Relaxed crystal structures

Mn3Ga2O8 (C2/m), relaxed in r2SCAN:
{"group": "C2/m", "cell": {"a": 10.145, "b": 5.877, "c": 5.926, "beta": 128.85}, "sites": [["Mn", "2c", 0, 0, 0.5], ["Mn", "4f", 0.25, 0.25, 0.5], ["Ga", "4i", 0.3741, 0, 0.1634], ["O", "4i", 0.2399, 0, 0.7619], ["O", "4i", 0.2483, 0, 0.2924], ["O", "8j", 0.007, 0.2357, 0.285]]}

CaMnSe2 (P3m1), relaxed in r2SCAN:
{"group": "P3m1", "cell": {"a": 4.189, "c": 6.893}, "sites": [["Ca", "1a", 0, 0, 0], ["Se", "1b", "1/3", "2/3", 0.2917], ["Mn", "1c", "2/3", "1/3", 0.4425], ["Se", "1c", "2/3", "1/3", 0.7939]]}
